Relaxed structures from a DFT study of V on Au's site at the intrinsic stacking fault on (111) in Au (Fm-3m)

They can include metastable forms and reference structures, such as a clean host or a free molecule. Learned potentials proposed many of the starting structures, and made any amorphous part.

A guest at one site (Au131V, net moment 2.9 μB), relaxed in r2SCAN:
132
Lattice="8.7494 -5.0515 0 0 10.1029 0 0 0 26.2413" pbc="T T T"
Au 2.916 0.022 0.013
Au 1.477 2.515 0.013
Au 4.356 2.515 0.013
Au 5.833 -3.368 2.361
Au 1.475 -0.813 2.361
Au 4.358 -0.813 2.361
Au 7.291 -0.842 2.361
Au 0.034 1.684 2.361
V 2.916 1.684 2.361
Au 5.799 1.684 2.361
Au 1.475 4.18 2.361
Au 4.358 4.18 2.361
Au 7.291 4.21 2.361
Au 0 6.735 2.361
Au 2.916 6.735 2.361
Au 7.298 -4.206 4.735
Au 5.826 -1.68 4.735
Au 7.285 0.846 4.735
Au 1.477 0.853 4.708
Au 4.356 0.853 4.708
Au 2.916 3.346 4.708
Au 1.458 5.886 4.735
Au 4.375 5.886 4.735
Au 0.007 8.423 4.735
Au 8.737 -1.677 4.751
Au 5.845 3.375 4.751
Au 2.916 8.405 4.751
Au 4.376 -2.527 7.122
Au 7.29 -2.526 7.122
Au 0.001 0.001 7.12
Au 2.916 0.003 7.115
Au 5.832 0.001 7.12
Au 1.461 2.524 7.115
Au 4.372 2.524 7.115
Au 7.293 2.525 7.122
Au 0 5.053 7.122
Au 2.916 5.05 7.12
Au 5.833 5.053 7.122
Au 1.457 7.576 7.122
Au 5.833 -3.368 9.505
Au 1.457 -0.842 9.5
Au 4.375 -0.842 9.5
Au 7.294 -0.844 9.507
Au -0.001 1.683 9.5
Au 2.916 1.684 9.499
Au 5.833 1.683 9.5
Au 1.458 4.21 9.5
Au 4.374 4.21 9.5
Au 7.288 4.208 9.507
Au 0 6.735 9.505
Au 2.916 6.739 9.507
Au 7.292 -4.21 11.896
Au 2.916 -1.681 11.898
Au 5.833 -1.683 11.896
Au 1.458 0.842 11.891
Au 4.375 0.842 11.891
Au 7.291 0.842 11.896
Au 0.002 3.366 11.898
Au 2.916 3.368 11.891
Au 5.831 3.366 11.898
Au 1.459 5.893 11.896
Au 4.374 5.893 11.896
Au 0 8.42 11.896
Au 5.833 -3.368 14.302
Au 1.457 -0.84 14.303
Au 4.376 -0.84 14.303
Au 7.292 -0.843 14.301
Au 0.001 1.682 14.303
Au 2.916 1.684 14.295
Au 5.832 1.682 14.303
Au 1.461 4.21 14.303
Au 4.372 4.21 14.303
Au 7.29 4.209 14.301
Au 0 6.735 14.302
Au 2.916 6.737 14.301
Au 2.916 -1.683 16.692
Au 5.834 -1.684 16.694
Au 1.461 0.844 16.695
Au 4.372 0.844 16.695
Au 7.292 0.841 16.694
Au 0.001 3.367 16.692
Au 2.916 3.364 16.695
Au 5.832 3.367 16.692
Au 8.748 3.368 16.694
Au 1.459 5.894 16.694
Au 4.374 5.894 16.694
Au 7.291 5.893 16.694
Au 4.374 -2.525 19.075
Au 7.292 -2.526 19.075
Au 0.002 0.001 19.073
Au 2.916 0 19.081
Au 5.831 0.001 19.073
Au 1.458 2.526 19.081
Au 4.375 2.526 19.081
Au 7.29 2.526 19.075
Au 2.916 5.049 19.073
Au 0.001 5.051 19.075
Au 5.832 5.051 19.075
Au 1.459 7.578 19.075
Au 5.833 -3.368 21.455
Au 1.458 -0.843 21.461
Au 4.375 -0.843 21.461
Au 7.288 -0.84 21.453
Au -0.001 1.684 21.461
Au 2.916 1.684 21.462
Au 5.834 1.684 21.461
Au 1.458 4.21 21.461
Au 4.375 4.21 21.461
Au 7.294 4.211 21.453
Au 0 6.735 21.455
Au 2.916 6.732 21.453
Au 7.29 -4.209 23.839
Au 2.916 -1.682 23.842
Au 5.833 -1.685 23.839
Au 1.461 0.843 23.847
Au 4.372 0.843 23.847
Au 7.293 0.842 23.839
Au 0.001 3.367 23.842
Au 2.916 3.365 23.847
Au 5.832 3.367 23.842
Au 1.457 5.895 23.839
Au 4.376 5.895 23.839
Au 0 8.417 23.839
Au 4.375 -2.518 26.228
Au 7.298 -2.53 26.228
Au 5.845 -0.007 26.211
Au 7.285 2.522 26.228
Au 0.007 5.048 26.228
Au 5.826 5.048 26.228
Au 8.737 5.044 26.211
Au 2.916 5.066 26.211
Au 1.458 7.585 26.228

A guest at one site (Au131V, net moment 3 μB), relaxed in r2SCAN:
132
Lattice="8.7494 -5.0515 0 0 10.1029 0 0 0 26.2413" pbc="T T T"
Au 5.834 -3.369 2.363
Au 1.458 -0.842 2.365
Au 4.373 -0.841 2.36
Au 7.292 -0.842 2.363
Au 0 1.684 2.365
Au 2.917 1.684 2.365
Au 5.832 1.683 2.363
Au 1.458 4.208 2.36
Au 4.373 4.209 2.363
Au 7.293 4.21 2.36
Au -0.001 6.736 2.363
Au 2.917 6.736 2.363
Au 7.292 -4.209 4.747
Au 2.915 -1.683 4.747
Au 5.83 -1.682 4.741
Au 1.458 0.842 4.748
Au 4.374 0.843 4.747
Au 7.291 0.842 4.744
Au 0 3.366 4.747
Au 2.917 3.366 4.747
Au 5.835 3.369 4.741
Au 1.458 5.89 4.741
Au 4.375 5.893 4.744
Au 0.001 8.42 4.747
Au 7.29 -2.525 7.129
Au 0.002 0.001 7.134
Au 2.915 0.001 7.134
Au 5.831 0.003 7.125
Au 8.748 -0.003 7.125
Au 1.458 2.524 7.134
Au 4.376 2.526 7.129
Au 7.294 2.526 7.125
Au 2.918 5.048 7.125
Au 5.835 5.054 7.125
Au 1.458 7.576 7.129
Au 4.371 7.578 7.125
Au 5.835 -3.368 9.51
Au 1.458 -0.822 9.534
Au 4.383 -0.846 9.503
Au 7.292 -0.844 9.51
Au 0.017 1.674 9.534
Au 2.899 1.674 9.534
Au 5.831 1.684 9.51
Au 1.458 4.219 9.503
Au 4.373 4.208 9.51
Au 7.283 4.205 9.503
Au 0.001 6.737 9.51
Au 2.916 6.737 9.51
Au 7.332 -4.213 11.896
Au 5.834 -1.684 11.897
Au 2.899 -1.647 11.896
V 1.458 0.842 11.898
Au 4.334 0.839 11.896
Au 7.291 0.842 11.896
Au 0.023 3.334 11.896
Au 2.894 3.334 11.896
Au 5.832 3.367 11.897
Au 1.458 5.894 11.897
Au 4.375 5.893 11.896
Au 0.018 8.456 11.896
Au 5.836 -3.369 14.297
Au 1.458 -0.82 14.27
Au 4.384 -0.847 14.306
Au 7.294 -0.844 14.297
Au 0.019 1.673 14.27
Au 2.898 1.673 14.27
Au 5.83 1.683 14.297
Au 1.458 4.22 14.306
Au 4.372 4.207 14.297
Au 7.282 4.204 14.306
Au 0.001 6.739 14.297
Au 2.916 6.739 14.297
Au 7.29 -4.206 16.689
Au 5.832 -1.683 16.691
Au 8.746 -1.685 16.689
Au 1.458 0.842 16.68
Au 4.376 0.845 16.689
Au 7.291 0.842 16.69
Au 2.92 3.367 16.689
Au 5.834 3.368 16.691
Au 1.458 5.892 16.691
Au 4.375 5.893 16.69
Au 0.003 8.416 16.689
Au 2.914 8.416 16.689
Au 4.377 -2.526 19.075
Au 7.292 -2.526 19.072
Au 0 0 19.066
Au 2.916 0 19.066
Au 5.835 -0.002 19.075
Au 1.458 2.525 19.066
Au 4.374 2.525 19.072
Au 7.289 2.525 19.075
Au 5.831 5.05 19.075
Au 0.001 5.054 19.075
Au 2.916 5.054 19.075
Au 1.458 7.578 19.072
Au 5.834 -3.369 21.456
Au 1.458 -0.842 21.452
Au 4.372 -0.841 21.452
Au 7.293 -0.842 21.456
Au 0 1.684 21.452
Au 2.917 1.684 21.452
Au 5.832 1.682 21.456
Au 1.458 4.207 21.452
Au 4.373 4.209 21.456
Au 7.293 4.211 21.452
Au -0.001 6.737 21.456
Au 2.917 6.737 21.456
Au 7.292 -4.21 23.839
Au 2.916 -1.683 23.839
Au 5.833 -1.684 23.835
Au 1.458 0.842 23.832
Au 4.374 0.842 23.839
Au 7.291 0.842 23.839
Au 0.001 3.367 23.839
Au 2.916 3.367 23.839
Au 5.833 3.368 23.835
Au 1.458 5.893 23.835
Au 4.375 5.893 23.839
Au 0 8.42 23.839
Au 4.375 -2.525 26.221
Au 7.291 -2.526 26.22
Au 0.002 0.001 26.221
Au 2.914 0.001 26.221
Au 5.833 -0.001 26.221
Au 1.458 2.523 26.221
Au 4.375 2.526 26.22
Au 7.291 2.526 26.221
Au 0.001 5.052 26.221
Au 2.916 5.052 26.221
Au 5.833 5.051 26.221
Au 1.458 7.577 26.22

A guest at one site (Au131V, net moment 2.9 μB), relaxed in r2SCAN:
132
Lattice="8.7494 -5.0515 0 0 10.1029 0 0 0 26.2413" pbc="T T T"
Au 5.833 -3.368 2.36
Au 1.458 -0.843 2.365
Au 4.375 -0.843 2.365
Au 7.288 -0.84 2.357
Au -0.001 1.684 2.365
Au 2.916 1.684 2.367
Au 5.833 1.684 2.365
Au 1.458 4.21 2.365
Au 4.375 4.21 2.365
Au 7.294 4.211 2.357
Au 0 6.735 2.36
Au 2.916 6.732 2.357
Au 7.29 -4.209 4.743
Au 2.916 -1.682 4.746
Au 5.833 -1.685 4.743
Au 7.293 0.842 4.743
Au 0.001 3.367 4.746
Au 5.832 3.367 4.746
Au 1.457 5.894 4.743
Au 4.376 5.894 4.743
Au 0 8.417 4.743
Au 1.461 0.843 4.752
Au 4.372 0.843 4.752
Au 2.916 3.365 4.752
Au 4.375 -2.517 7.131
Au 7.298 -2.53 7.131
Au 5.846 -0.007 7.115
Au 7.284 2.521 7.131
Au 0.007 5.047 7.131
Au 5.826 5.047 7.131
Au 8.737 5.044 7.115
Au 2.916 5.066 7.115
Au 1.458 7.586 7.131
Au 2.916 0.022 7.159
Au 1.478 2.515 7.159
Au 4.355 2.515 7.159
Au 5.833 -3.368 9.503
Au 1.475 -0.812 9.506
Au 4.358 -0.812 9.506
Au 7.292 -0.842 9.505
Au 0.034 1.684 9.506
V 2.916 1.684 9.509
Au 5.799 1.684 9.506
Au 1.475 4.18 9.506
Au 4.358 4.18 9.506
Au 7.29 4.209 9.505
Au 0 6.735 9.503
Au 2.916 6.736 9.505
Au 7.299 -4.204 11.887
Au 5.824 -1.68 11.887
Au 8.734 -1.675 11.91
Au 7.283 0.848 11.887
Au 1.478 0.853 11.862
Au 4.355 0.853 11.862
Au 2.916 3.345 11.862
Au 5.848 3.376 11.91
Au 1.457 5.883 11.887
Au 4.376 5.883 11.887
Au 0.009 8.423 11.887
Au 2.916 8.402 11.91
Au 5.833 -3.368 14.293
Au 1.458 -0.84 14.3
Au 4.375 -0.84 14.3
Au 7.287 -0.84 14.298
Au 0.002 1.682 14.3
Au 2.916 1.684 14.294
Au 5.831 1.682 14.3
Au 1.46 4.209 14.3
Au 4.373 4.209 14.3
Au 7.295 4.212 14.298
Au 0 6.735 14.293
Au 2.916 6.731 14.298
Au 5.835 -1.686 16.693
Au 8.747 -1.682 16.691
Au 1.458 0.842 16.69
Au 4.375 0.842 16.69
Au 7.294 0.841 16.693
Au 2.916 3.368 16.69
Au 5.835 3.369 16.691
Au 8.747 3.365 16.693
Au 1.457 5.896 16.693
Au 4.376 5.896 16.693
Au 7.288 5.893 16.693
Au 2.916 8.416 16.691
Au 4.376 -2.524 19.076
Au 7.293 -2.528 19.076
Au -0.001 0 19.07
Au 2.916 -0.001 19.07
Au 5.834 0 19.07
Au 1.458 2.526 19.07
Au 4.375 2.526 19.07
Au 7.29 2.524 19.076
Au 0.002 5.051 19.076
Au 2.916 5.052 19.07
Au 5.831 5.051 19.076
Au 1.457 7.579 19.076
Au 2.916 1.684 21.449
Au 5.833 -3.368 21.457
Au 1.458 -0.84 21.457
Au 4.375 -0.84 21.457
Au 7.291 -0.842 21.455
Au 0.002 1.682 21.457
Au 5.831 1.682 21.457
Au 1.46 4.209 21.457
Au 4.373 4.209 21.457
Au 7.292 4.21 21.455
Au 0 6.735 21.457
Au 2.916 6.735 21.455
Au 7.291 -4.21 23.839
Au 2.916 -1.683 23.836
Au 5.834 -1.684 23.839
Au 1.461 0.844 23.839
Au 4.372 0.844 23.839
Au 7.292 0.841 23.839
Au 0.001 3.367 23.836
Au 2.916 3.364 23.839
Au 5.832 3.367 23.836
Au 1.459 5.894 23.839
Au 4.374 5.894 23.839
Au -0.001 8.419 23.839
Au 4.374 -2.525 26.22
Au 7.292 -2.526 26.22
Au 0.002 0.001 26.218
Au 2.916 0 26.226
Au 5.83 0.001 26.218
Au 1.458 2.526 26.226
Au 4.375 2.526 26.226
Au 7.29 2.526 26.22
Au 2.916 5.049 26.218
Au 0.001 5.051 26.22
Au 5.832 5.051 26.22
Au 1.459 7.578 26.22

A guest at one site (Au131V, net moment 2.9 μB), relaxed in r2SCAN:
132
Lattice="8.7494 -5.0515 0 0 10.1029 0 0 0 26.2413" pbc="T T T"
Au 5.834 -3.368 2.365
Au 1.456 -0.841 2.37
Au 4.377 -0.842 2.362
Au 7.29 -0.84 2.362
Au 0 1.681 2.37
Au 2.915 1.683 2.365
Au 5.832 1.682 2.362
Au 1.459 4.211 2.362
Au 4.373 4.21 2.362
Au 7.294 4.211 2.37
Au 0 6.737 2.365
Au 2.917 6.734 2.362
Au 2.93 -1.691 4.733
Au 0 3.383 4.733
Au 5.82 3.36 4.733
Au 7.31 -4.221 4.777
Au 5.84 -1.688 4.75
Au 1.439 0.831 4.777
Au 4.368 0.837 4.75
Au 7.291 0.85 4.75
Au 2.909 3.364 4.75
Au 1.459 5.902 4.75
Au 4.382 5.889 4.75
Au 0 8.441 4.777
Au 7.308 -2.556 7.124
Au 4.375 -2.526 7.124
V 0 0 7.125
Au 2.882 0 7.124
Au 5.833 0 7.123
Au 1.441 2.496 7.124
Au 4.375 2.526 7.124
Au 7.308 2.556 7.124
Au 0 5.052 7.124
Au 2.916 5.051 7.123
Au 5.868 5.051 7.124
Au 1.441 7.607 7.124
Au 5.82 -3.36 9.515
Au 1.439 -0.831 9.47
Au 4.368 -0.837 9.496
Au 7.291 -0.85 9.496
Au 0 1.661 9.47
Au 2.93 1.691 9.515
Au 5.84 1.687 9.496
Au 1.459 4.202 9.496
Au 4.381 4.214 9.496
Au 7.311 4.221 9.47
Au 0 6.72 9.515
Au 2.909 6.739 9.496
Au 7.294 -4.211 11.888
Au 2.915 -1.683 11.89
Au 5.833 -1.682 11.896
Au 1.455 0.84 11.888
Au 4.376 0.841 11.896
Au 7.29 0.841 11.896
Au 0 3.366 11.89
Au 2.917 3.369 11.896
Au 5.835 3.369 11.89
Au 1.459 5.893 11.896
Au 4.373 5.893 11.896
Au 0 8.423 11.888
Au 5.832 -3.367 14.3
Au 1.459 -0.842 14.297
Au 4.376 -0.842 14.301
Au 7.291 -0.84 14.301
Au 0 1.684 14.297
Au 2.918 1.685 14.3
Au 5.832 1.683 14.301
Au 1.459 4.211 14.301
Au 4.373 4.209 14.301
Au 7.291 4.209 14.297
Au 0 6.734 14.3
Au 2.918 6.734 14.301
Au 7.291 -4.209 16.689
Au 2.916 -1.684 16.689
Au 5.834 -1.684 16.695
Au 1.459 0.842 16.689
Au 4.374 0.841 16.695
Au 7.29 0.843 16.695
Au 0 3.368 16.689
Au 2.915 3.368 16.695
Au 5.833 3.368 16.689
Au 1.459 5.895 16.695
Au 4.376 5.892 16.695
Au 0 8.418 16.689
Au 4.375 -2.526 19.073
Au 7.293 -2.526 19.076
Au 0 0 19.067
Au 2.915 -0.002 19.076
Au 5.833 0 19.075
Au 1.456 2.525 19.076
Au 4.375 2.526 19.073
Au 7.29 2.528 19.076
Au 5.834 5.05 19.076
Au 0 5.051 19.073
Au 2.916 5.051 19.075
Au 1.459 7.579 19.076
Au 5.834 -3.368 21.454
Au 1.455 -0.84 21.458
Au 4.375 -0.843 21.457
Au 7.292 -0.841 21.457
Au 0 1.68 21.458
Au 2.916 1.683 21.454
Au 5.832 1.684 21.457
Au 1.458 4.21 21.457
Au 4.374 4.209 21.457
Au 7.294 4.211 21.458
Au 0 6.736 21.454
Au 2.917 6.735 21.457
Au 7.291 -4.209 23.844
Au 2.914 -1.682 23.836
Au 5.834 -1.685 23.838
Au 1.458 0.842 23.844
Au 4.373 0.842 23.838
Au 7.292 0.843 23.838
Au 0 3.365 23.836
Au 2.916 3.367 23.838
Au 5.835 3.369 23.836
Au 1.458 5.895 23.838
Au 4.376 5.893 23.838
Au 0 8.419 23.844
Au 4.371 -2.524 26.217
Au 7.29 -2.525 26.225
Au 0 0 26.226
Au 2.917 0 26.225
Au 5.833 0 26.219
Au 1.459 2.526 26.225
Au 4.378 2.528 26.217
Au 7.291 2.525 26.225
Au 0 5.048 26.217
Au 2.916 5.051 26.219
Au 5.832 5.052 26.225
Au 1.458 7.576 26.225

A guest at one site (Au131V, net moment 2.9 μB), relaxed in r2SCAN:
132
Lattice="8.7494 -5.0515 0 0 10.1029 0 0 0 26.2413" pbc="T T T"
Au 1.439 -0.831 2.326
Au 0 1.662 2.326
Au 7.31 4.22 2.326
Au 5.821 -3.361 2.369
Au 4.368 -0.838 2.353
Au 7.291 -0.849 2.353
Au 2.929 1.691 2.369
Au 5.84 1.687 2.353
Au 1.458 4.202 2.353
Au 4.381 4.214 2.353
Au 0 6.721 2.369
Au 2.91 6.739 2.353
Au 7.294 -4.211 4.733
Au 2.915 -1.683 4.738
Au 5.833 -1.682 4.741
Au 1.456 0.84 4.733
Au 4.376 0.841 4.741
Au 7.29 0.841 4.741
Au 0 3.366 4.738
Au 2.917 3.369 4.741
Au 5.834 3.368 4.738
Au 1.459 5.892 4.741
Au 4.373 5.893 4.741
Au 0 8.422 4.733
Au 4.378 -2.528 7.127
Au 7.291 -2.525 7.119
Au 0 0 7.118
Au 2.917 0 7.119
Au 5.833 0 7.124
Au 1.458 2.526 7.119
Au 4.372 2.524 7.127
Au 7.291 2.525 7.119
Au 0 5.055 7.127
Au 2.916 5.051 7.124
Au 5.832 5.051 7.119
Au 1.459 7.577 7.119
Au 5.835 -3.369 9.506
Au 1.458 -0.842 9.499
Au 4.374 -0.842 9.504
Au 7.292 -0.843 9.504
Au 0 1.684 9.499
Au 2.914 1.683 9.506
Au 5.834 1.685 9.504
Au 1.458 4.209 9.504
Au 4.376 4.21 9.504
Au 7.291 4.21 9.499
Au 0 6.738 9.506
Au 2.916 6.736 9.504
Au 7.294 -4.211 11.895
Au 2.916 -1.684 11.898
Au 5.832 -1.684 11.896
Au 1.456 0.841 11.895
Au 4.375 0.842 11.896
Au 7.291 0.841 11.896
Au 0 3.367 11.898
Au 2.917 3.368 11.896
Au 5.833 3.368 11.898
Au 1.458 5.893 11.896
Au 4.374 5.894 11.896
Au 0 8.422 11.895
Au 5.833 -3.368 14.3
Au 1.456 -0.841 14.303
Au 4.375 -0.842 14.303
Au 7.291 -0.841 14.303
Au 0 1.681 14.303
Au 2.916 1.684 14.3
Au 5.832 1.684 14.303
Au 1.458 4.21 14.303
Au 4.374 4.209 14.303
Au 7.294 4.211 14.303
Au 0 6.736 14.3
Au 2.917 6.735 14.303
Au 7.291 -4.21 16.699
Au 2.914 -1.683 16.692
Au 5.834 -1.685 16.694
Au 1.458 0.842 16.699
Au 4.374 0.842 16.694
Au 7.292 0.843 16.694
Au 0 3.365 16.692
Au 2.916 3.367 16.694
Au 5.835 3.369 16.692
Au 1.458 5.894 16.694
Au 4.376 5.893 16.694
Au 0 8.419 16.699
Au 4.372 -2.524 19.072
Au 7.291 -2.525 19.08
Au 0 0 19.08
Au 2.917 0 19.08
Au 5.833 0 19.074
Au 1.459 2.526 19.08
Au 4.378 2.528 19.072
Au 7.291 2.525 19.08
Au 0 5.048 19.072
Au 2.916 5.051 19.074
Au 5.832 5.052 19.08
Au 1.458 7.577 19.08
Au 5.834 -3.368 21.46
Au 1.456 -0.84 21.465
Au 4.376 -0.841 21.458
Au 7.29 -0.841 21.458
Au 0 1.681 21.465
Au 2.915 1.683 21.46
Au 5.833 1.682 21.458
Au 1.459 4.211 21.458
Au 4.373 4.21 21.458
Au 7.294 4.211 21.465
Au 0 6.737 21.46
Au 2.917 6.734 21.458
Au 2.929 -1.691 23.829
Au 5.84 -1.687 23.846
Au 4.368 0.838 23.846
Au 7.291 0.849 23.846
Au 0 3.382 23.829
Au 2.91 3.364 23.846
Au 5.821 3.361 23.829
Au 1.458 5.901 23.846
Au 4.381 5.889 23.846
Au 7.31 -4.22 23.872
Au 1.439 0.831 23.872
Au 0 8.441 23.872
Au 7.308 -2.555 26.22
Au 4.375 -2.526 26.22
V 0 0 26.22
Au 2.883 0 26.22
Au 5.833 0 26.22
Au 1.441 2.496 26.22
Au 4.375 2.526 26.22
Au 7.308 2.555 26.22
Au 0 5.051 26.22
Au 2.916 5.051 26.22
Au 5.867 5.051 26.22
Au 1.441 7.607 26.22
